Relaxed surfaces of RbBiSe2 (P63/mmc)

Miller indices refer to the conventional cell with roughly a = 4.3 Å, c = 16.0 Å. A slab's termination, or an adsorbate's site, needn't be the most stable one. Unless it was free, the lattice is the bulk crystal's, which may come from another functional.

A (10-13) slab (16 Bi, 16 Rb and 32 Se atoms), relaxed in r2SCAN+rVV10:
64
Lattice="8.5532 0 0 2.1383 19.4807 0 0 0 28.0687" pbc="T T F"
Bi 2.136 19.409 8.381
Se 2.139 16.814 9.028
Rb 2.132 4.142 9.125
Rb 6.422 4.129 9.137
Se 6.415 16.716 9.123
Se 4.262 10.735 9.453
Se 8.567 10.733 9.454
Rb 2.139 13.492 9.483
Se 4.284 6.621 9.6
Se 8.545 6.63 9.592
Rb 6.416 13.438 9.613
Bi 6.416 8.837 9.699
Bi 2.14 8.854 9.728
Se 2.069 0.773 9.806
Se 6.48 0.765 9.814
Bi 4.439 17.345 10.955
Bi 8.39 17.345 10.956
Se 4.236 14.673 12.022
Se 8.594 14.671 12.024
Rb 4.274 1.84 12.155
Rb 8.555 1.768 12.287
Bi 4.279 6.447 12.397
Bi 8.552 6.451 12.393
Se 2.138 8.626 12.449
Se 6.415 8.64 12.405
Se 2.137 4.49 12.525
Se 6.416 4.483 12.536
Rb 4.244 11.347 12.758
Rb 8.586 11.345 12.76
Se 6.414 18.068 12.929
Se 2.138 17.994 13.066
Bi 2.138 15.382 13.953
Bi 6.415 15.13 14.115
Se 6.415 12.518 15.003
Se 2.139 12.444 15.139
Rb 4.309 19.165 15.311
Rb 8.52 19.166 15.308
Se 4.278 6.541 15.544
Se 8.552 6.548 15.532
Se 4.277 2.406 15.62
Se 8.553 2.391 15.664
Bi 2.136 4.584 15.671
Bi 6.417 4.58 15.676
Rb 6.413 9.263 15.782
Rb 2.141 9.191 15.914
Se 4.317 15.838 16.047
Se 8.513 15.841 16.045
Bi 4.114 13.167 17.113
Bi 8.716 13.167 17.112
Bi 4.275 2.177 18.341
Se 4.345 10.258 18.263
Se 8.488 10.266 18.255
Bi 8.552 2.194 18.369
Se 2.131 4.41 18.469
Se 6.423 4.401 18.476
Rb 2.137 17.074 18.456
Se 2.153 0.297 18.615
Se 6.401 0.298 18.614
Rb 6.414 17.02 18.586
Rb 4.283 6.889 18.943
Rb 8.546 6.902 18.931
Se 2.138 13.796 18.945
Se 6.415 13.698 19.041
Bi 6.417 11.103 19.688

A (21-30) slab (16 Bi, 16 Rb and 32 Se atoms), relaxed in r2SCAN+rVV10:
64
Lattice="11.3148 0 0 0 16.0014 0 0 0 27.5654" pbc="T T F"
Rb 2.57 12.001 7.75
Se 4.811 9.649 8.526
Se 4.811 14.353 8.526
Rb 9.718 12.001 9.097
Bi 7.223 0.047 9.256
Se 9.665 1.535 9.331
Se 9.665 6.465 9.331
Bi 7.223 7.954 9.256
Rb 0.671 4 9.51
Se 0.86 9.732 9.767
Se 0.86 14.27 9.767
Bi 3.224 8.41 10.317
Bi 3.224 15.592 10.317
Rb 5.58 12.001 10.765
Se 5.699 1.562 10.852
Se 5.699 6.439 10.852
Rb 8.075 4 11.027
Se 8.088 9.709 11.125
Se 8.088 14.293 11.125
Bi 10.591 0.079 11.488
Bi 10.591 7.922 11.488
Se 1.508 1.737 12.101
Se 1.508 6.264 12.101
Rb 1.508 12.001 12.198
Rb 4.032 4 12.471
Se 3.944 9.683 12.681
Se 3.944 14.319 12.681
Bi 6.641 0.033 13.242
Bi 6.641 7.968 13.242
Se 8.884 1.61 13.472
Se 8.884 6.391 13.472
Rb 8.998 12.001 13.522
Rb 11.207 4 14.044
Se 0.006 9.611 14.093
Se 0.006 14.392 14.093
Bi 2.249 8.034 14.323
Bi 2.249 15.969 14.323
Se 4.946 1.682 14.884
Se 4.946 6.319 14.884
Rb 4.858 12.001 15.094
Rb 7.382 4 15.368
Se 7.382 9.738 15.465
Se 7.382 14.265 15.465
Bi 9.614 8.08 16.078
Bi 9.614 15.923 16.078
Se 0.802 1.708 16.44
Se 0.802 6.293 16.44
Rb 0.816 12.001 16.539
Se 3.192 9.563 16.714
Se 3.192 14.439 16.714
Rb 3.31 4 16.8
Bi 5.666 0.41 17.249
Bi 5.666 7.591 17.249
Se 8.03 1.731 17.798
Se 8.03 6.27 17.798
Rb 8.219 12.001 18.055
Se 10.54 9.536 18.234
Se 10.54 14.466 18.234
Bi 1.667 8.048 18.309
Bi 1.667 15.955 18.309
Rb 10.487 4 18.468
Se 4.079 1.648 19.039
Se 4.079 6.353 19.039
Rb 6.321 4 19.815

A (10-12) slab (8 Bi, 8 Rb and 16 Se atoms), relaxed in r2SCAN+rVV10:
32
Lattice="4.2766 0 0 0 17.6327 0 0 0 29.6067" pbc="T T F"
Se 0 12.033 7.992
Rb 0 8.841 8.934
Se 2.138 6.138 9.401
Bi 2.138 12.683 9.682
Bi 0 4.314 9.951
Se 2.138 2.093 10.24
Rb 0 17.147 10.225
Se 2.138 10.444 11.247
Se 0 14.002 11.645
Rb 2.138 7.306 12.546
Se 0 4.597 12.65
Bi 2.138 2.434 13.012
Bi 0 11.611 13.12
Se 0 0.544 13.497
Rb 2.138 15.524 13.718
Se 0 8.888 14.662
Se 2.138 12.375 14.945
Rb 0 5.739 15.889
Se 2.138 3.086 16.11
Bi 2.138 9.652 16.487
Bi 0 1.196 16.595
Se 2.138 16.665 16.957
Rb 0 13.956 17.06
Se 2.138 7.261 17.962
Se 0 10.819 18.359
Se 0 1.537 19.366
Rb 2.138 4.116 19.381
Bi 2.138 16.949 19.656
Bi 0 8.58 19.925
Se 0 15.125 20.206
Rb 2.138 12.422 20.673
Se 2.138 9.229 21.615

A (10-11) slab (12 Bi, 12 Rb and 24 Se atoms), relaxed in r2SCAN+rVV10:
48
Lattice="8.5532 0 0 2.1383 16.4245 0 0 0 26.7247" pbc="T T F"
Rb 4.335 12.141 8.202
Rb 8.477 12.143 8.24
Bi 8.532 0.003 8.345
Se 6.408 9.723 9.125
Se 2.142 9.769 9.091
Se 6.466 1.146 9.44
Se 2.118 1.108 9.482
Se 2.132 14.149 9.804
Bi 4.267 8.02 10.011
Bi 8.561 7.996 9.986
Se 6.391 14.066 10.065
Se 2.133 5.981 10.633
Se 6.423 6.01 10.644
Rb 4.301 3.392 10.68
Rb 8.546 3.345 10.973
Bi 4.441 15.515 11.451
Bi 8.473 15.468 11.586
Rb 2.17 11.498 11.99
Rb 6.422 11.433 12.097
Se 4.248 8.881 12.639
Se 8.587 8.873 12.597
Se 4.274 0.532 12.876
Se 8.517 0.444 13.041
Bi 2.138 6.949 13.356
Bi 6.415 6.97 13.368
Se 8.589 13.475 13.683
Se 4.279 13.387 13.849
Se 4.305 5.038 14.086
Se 8.519 5.046 14.128
Rb 2.131 2.486 14.628
Rb 6.383 2.421 14.735
Bi 2.218 14.875 15.139
Bi 6.251 14.828 15.274
Rb 8.56 10.574 15.752
Rb 4.252 10.527 16.045
Se 2.13 7.909 16.081
Se 6.42 7.938 16.092
Bi 4.286 5.899 16.713
Bi 8.545 5.923 16.738
Se 4.301 16.277 16.66
Se 8.559 16.194 16.92
Se 6.435 12.811 17.243
Se 2.087 12.773 17.285
Se 6.411 4.15 17.634
Se 2.145 4.196 17.599
Bi 8.574 13.916 18.38
Rb 4.218 1.778 18.523
Rb 8.629 1.776 18.485

A (10-10) slab (6 Bi, 6 Rb and 12 Se atoms), relaxed in r2SCAN+rVV10 with the first 8 atoms held:
24
Lattice="4.2766 0 0 0 16.0014 0 0 0 28.2455" pbc="T T F"
Rb 2.138 4 12.888
Se 2.138 9.647 12.888
Se 2.138 14.355 12.888
Bi 0 0 14.123
Bi 0 8.001 14.123
Se 2.138 1.646 15.357
Se 2.138 6.355 15.357
Rb 2.138 12.001 15.357
Rb 2.138 12.001 8.035
Se 0 9.664 9.282
Se 0 14.339 9.282
Bi 2.138 8.167 10.559
Bi 2.138 15.835 10.559
Se 0 1.605 11.719
Se 0 6.396 11.719
Rb 0 12.001 11.68
Se 0 9.605 16.527
Se 0 14.397 16.527
Rb 0 4 16.565
Bi 2.138 0.166 17.687
Bi 2.138 7.835 17.687
Se 0 1.663 18.963
Se 0 6.338 18.963
Rb 2.138 4 20.211

A (11-28) slab (16 Bi, 16 Rb and 32 Se atoms), relaxed in r2SCAN+rVV10:
64
Lattice="7.4073 0 0 0 23.4238 0 0 0 26.6422" pbc="T T F"
Se 1.228 5.124 8.133
Rb 2.365 8.273 8.075
Se 6.179 16.835 8.133
Rb 5.043 19.985 8.075
Bi 0.191 2.737 8.51
Se 1.095 11.291 8.501
Bi 7.216 14.449 8.51
Se 6.313 23.003 8.501
Se 5.126 3.383 9.396
Se 2.281 15.095 9.396
Rb 6.109 6.654 9.59
Rb 1.298 18.366 9.59
Bi 4.107 0.694 9.737
Bi 3.3 12.406 9.737
Se 4.857 9.758 9.895
Se 2.55 21.47 9.895
Se 1.332 1.917 10.882
Se 6.075 13.629 10.882
Bi 7.267 10.837 10.995
Bi 0.141 22.549 10.995
Rb 2.57 5.056 11.153
Rb 4.838 16.768 11.153
Se 1.211 8.23 11.37
Se 6.196 19.942 11.37
Se 4.994 0.338 12.267
Se 2.414 12.05 12.267
Rb 6.251 3.526 12.583
Bi 3.711 9.266 12.566
Rb 1.157 15.238 12.583
Bi 3.696 20.978 12.566
Se 4.992 6.709 12.83
Se 2.416 18.421 12.83
Se 6.119 10.468 13.813
Se 1.288 22.18 13.813
Rb 2.547 1.94 14.059
Bi 7.399 7.911 14.077
Rb 4.86 13.651 14.059
Bi 0.008 19.623 14.077
Se 1.29 5.127 14.375
Se 6.117 16.839 14.375
Se 2.493 8.947 15.272
Se 4.914 20.659 15.272
Rb 6.273 0.409 15.489
Rb 1.134 12.121 15.489
Bi 3.844 6.34 15.647
Bi 3.563 18.052 15.647
Se 5.036 3.548 15.76
Se 2.371 15.26 15.76
Se 6.254 7.419 16.747
Se 1.154 19.131 16.747
Bi 0.404 4.771 16.905
Bi 7.004 16.483 16.905
Rb 5.002 10.523 17.052
Rb 2.406 22.235 17.052
Se 1.422 2.082 17.246
Se 5.985 13.794 17.246
Bi 3.895 2.729 18.132
Se 2.609 5.886 18.141
Bi 3.513 14.44 18.132
Se 4.798 17.598 18.141
Se 4.932 0.342 18.509
Se 2.475 12.054 18.509
Rb 1.339 8.904 18.567
Rb 6.068 20.616 18.567

A (0001) slab (4 Bi, 4 Rb and 8 Se atoms), relaxed in r2SCAN+rVV10:
16
Lattice="4.2766 0 0 0 7.4073 0 0 0 31.9014" pbc="T T F"
Rb 2.138 1.25 8.324
Se 0 2.498 10.318
Se 2.138 6.139 10.29
Bi 0 7.385 11.9
Bi 2.138 3.708 11.999
Se 2.138 1.242 13.591
Se 0 4.939 13.606
Rb 0 2.47 15.944
Rb 2.138 6.173 15.957
Se 2.138 1.235 18.295
Se 0 4.946 18.311
Bi 0 0.004 19.902
Bi 2.138 3.682 20.002
Se 0 2.435 21.612
Se 2.138 6.202 21.583
Rb 0 4.954 23.577

A (10-12) slab (16 Bi, 16 Rb and 32 Se atoms), relaxed in r2SCAN+rVV10:
64
Lattice="8.5532 0 0 0 17.6327 0 0 0 29.344" pbc="T T F"
Bi 2.133 8.379 8.191
Rb 6.41 4.318 8.331
Bi 0.027 0.045 8.412
Se 0.036 6.791 8.4
Se 4.221 6.78 8.383
Rb 2.12 4.217 8.569
Se 0.004 15.228 9.474
Se 6.494 1.134 9.637
Se 4.276 15.153 9.59
Se 2.092 1.058 9.74
Rb 8.485 12.062 10.484
Rb 4.322 12.026 10.629
Se 2.123 9.354 10.717
Se 6.425 9.288 10.957
Bi 4.426 7.304 11.331
Bi 8.411 7.315 11.336
Bi 2.301 16.065 11.301
Bi 6.251 16.08 11.298
Se 6.417 5.293 11.61
Rb 4.314 2.592 11.828
Se 2.143 5.242 11.792
Rb 8.535 2.543 11.943
Se 2.091 13.582 12.792
Se 6.445 13.617 12.791
Se 4.286 17.115 13.121
Se 8.535 17.067 13.269
Rb 2.112 10.423 14.014
Rb 6.446 10.404 14.116
Se 0.023 7.716 14.247
Se 4.263 7.717 14.21
Bi 2.15 5.712 14.539
Bi 8.543 14.639 14.576
Bi 6.426 5.697 14.805
Bi 4.266 14.404 14.768
Se 4.3 3.693 15.097
Se 8.54 3.692 15.134
Rb 2.17 1.005 15.228
Rb 6.389 0.986 15.33
Se 4.258 11.975 16.075
Se 0.01 11.927 16.223
Se 2.168 15.426 16.553
Se 6.367 15.46 16.552
Rb 4.259 8.867 17.401
Rb 0.037 8.817 17.516
Se 6.419 6.167 17.552
Se 2.14 6.116 17.734
Bi 0.149 4.106 18.013
Bi 4.134 4.095 18.008
Bi 1.974 12.962 18.046
Bi 6.578 12.977 18.043
Se 2.148 2.121 18.387
Se 6.399 2.056 18.627
Rb 0.045 17.016 18.715
Rb 4.208 16.98 18.86
Se 6.369 10.351 19.604
Se 2.217 10.275 19.707
Se -0.001 13.889 19.754
Se 4.28 13.814 19.87
Rb 6.396 7.193 20.775
Se 4.312 4.618 20.944
Bi 4.304 11.364 20.932
Se 8.497 4.629 20.961
Rb 2.133 7.091 21.013
Bi 6.41 3.031 21.153

A (21-30) slab (16 Bi, 16 Rb and 32 Se atoms), relaxed in r2SCAN+rVV10:
64
Lattice="11.3148 0 0 0 16.0014 0 0 0 26.6321" pbc="T T F"
Rb 3.248 4 7.774
Se 0.76 9.475 8.034
Se 0.76 14.527 8.034
Rb 5.976 12.001 8.465
Bi 3.097 0.024 8.729
Bi 3.097 7.977 8.729
Se 5.598 1.761 8.854
Se 5.598 6.239 8.854
Rb 8.081 4 9.102
Se 8.131 9.48 9.247
Se 8.131 14.522 9.247
Bi 10.511 8.26 9.86
Bi 10.511 15.742 9.86
Rb 1.49 12.001 10.072
Se 1.749 1.744 10.272
Se 1.749 6.256 10.272
Se 4.082 9.67 10.583
Se 4.082 14.332 10.583
Bi 6.536 0.159 10.934
Bi 6.536 7.841 10.934
Rb 4.252 4 11.068
Rb 8.857 12.001 11.429
Se 8.799 1.774 11.761
Se 8.799 6.227 11.761
Rb 0.044 4 12.116
Se 11.234 9.636 12.151
Se 11.234 14.367 12.151
Bi 2.644 0.073 12.807
Bi 2.644 7.928 12.807
Rb 4.923 12.001 12.887
Se 4.856 1.601 13.241
Se 4.856 6.4 13.241
Se 7.267 9.602 13.391
Se 7.267 14.401 13.391
Rb 7.2 4 13.745
Bi 9.479 8.074 13.825
Bi 9.479 15.928 13.825
Se 0.889 1.635 14.481
Se 0.889 6.366 14.481
Rb 0.764 12.001 14.516
Se 3.324 9.774 14.871
Se 3.324 14.228 14.871
Rb 3.266 4 15.203
Rb 7.871 12.001 15.564
Bi 5.587 8.16 15.698
Bi 5.587 15.842 15.698
Se 8.041 1.669 16.049
Se 8.041 6.332 16.049
Se 10.374 9.745 16.36
Se 10.374 14.257 16.36
Rb 10.633 4 16.56
Bi 1.612 0.259 16.772
Bi 1.612 7.742 16.772
Se 3.992 1.479 17.385
Se 3.992 6.522 17.385
Rb 4.042 12.001 17.53
Se 6.525 9.762 17.779
Se 6.525 14.24 17.779
Bi 9.026 8.025 17.903
Bi 9.026 15.978 17.903
Rb 6.147 4 18.167
Se 0.049 1.475 18.598
Se 0.049 6.526 18.598
Rb 8.875 12.001 18.858

A (10-13) slab (24 Bi, 24 Rb and 48 Se atoms), relaxed in r2SCAN+rVV10 with the first 34 atoms held:
96
Lattice="8.5532 0 0 2.1383 19.4807 0 0 0 34.153" pbc="T T F"
Bi 2.138 15.256 14.034
Bi 6.415 15.256 14.034
Se 2.138 12.496 15.124
Se 6.415 12.496 15.124
Rb 4.277 19.246 15.302
Rb 8.553 19.246 15.302
Se 4.277 6.516 15.48
Se 8.553 6.516 15.48
Se 4.277 2.403 15.631
Se 8.553 2.403 15.631
Bi 2.138 4.459 15.555
Bi 6.415 4.459 15.555
Rb 2.138 9.154 15.809
Rb 6.415 9.154 15.809
Se 4.277 15.904 15.987
Se 8.553 15.904 15.987
Bi 4.277 13.144 17.076
Bi 8.553 13.144 17.076
Se 4.277 10.383 18.166
Se 8.553 10.383 18.166
Rb 2.138 17.134 18.344
Rb 6.415 17.134 18.344
Se 2.138 4.403 18.522
Se 6.415 4.403 18.522
Bi 4.277 2.347 18.598
Bi 8.553 2.347 18.598
Se 2.138 0.291 18.673
Se 6.415 0.291 18.673
Rb 4.277 7.041 18.851
Rb 8.553 7.041 18.851
Se 2.138 13.792 19.029
Se 6.415 13.792 19.029
Bi 2.138 11.031 20.119
Bi 6.415 11.031 20.119
Bi 2.136 19.385 8.407
Rb 2.133 4.13 9.143
Rb 6.42 4.113 9.149
Se 2.139 16.775 9.055
Se 6.415 16.698 9.151
Se 4.265 10.706 9.486
Se 8.565 10.705 9.483
Rb 2.139 13.439 9.517
Se 4.287 6.605 9.6
Se 8.542 6.609 9.597
Rb 6.416 13.413 9.556
Bi 2.14 8.813 9.709
Bi 6.415 8.795 9.713
Se 2.078 0.739 9.82
Se 6.471 0.73 9.827
Bi 4.404 17.302 10.976
Bi 8.426 17.301 10.977
Se 4.274 14.622 12.03
Se 8.556 14.62 12.032
Rb 4.274 1.806 12.199
Rb 8.554 1.735 12.285
Bi 4.276 6.45 12.449
Bi 8.554 6.455 12.446
Se 2.136 8.605 12.433
Se 6.417 8.61 12.434
Se 2.139 4.463 12.544
Se 6.414 4.46 12.553
Rb 4.272 11.314 12.786
Rb 8.558 11.314 12.785
Se 6.415 18.013 12.985
Se 2.138 17.942 13.064
Se 2.139 8.345 21.089
Se 6.415 8.274 21.168
Rb 4.272 14.973 21.368
Rb 8.558 14.973 21.367
Se 4.278 2.347 21.6
Se 8.553 2.343 21.609
Bi 2.138 0.351 21.707
Bi 6.415 0.356 21.704
Se 2.141 17.682 21.72
Se 6.413 17.677 21.719
Rb 2.138 5.072 21.868
Rb 6.417 5.001 21.954
Se 4.274 11.667 22.121
Se 8.556 11.665 22.123
Bi 4.404 8.986 23.176
Bi 8.426 8.985 23.177
Se 4.22 6.076 24.326
Se 8.613 6.068 24.333
Bi 2.137 17.474 24.444
Bi 6.414 17.492 24.44
Se 2.15 0.197 24.556
Se 6.404 0.202 24.553
Rb 2.138 12.849 24.636
Rb 6.414 12.874 24.597
Se 4.265 15.582 24.67
Se 8.565 15.581 24.667
Rb 4.272 2.693 25.004
Rb 8.558 2.677 25.01
Se 6.415 9.589 25.002
Se 2.138 9.513 25.098
Bi 2.141 6.903 25.746
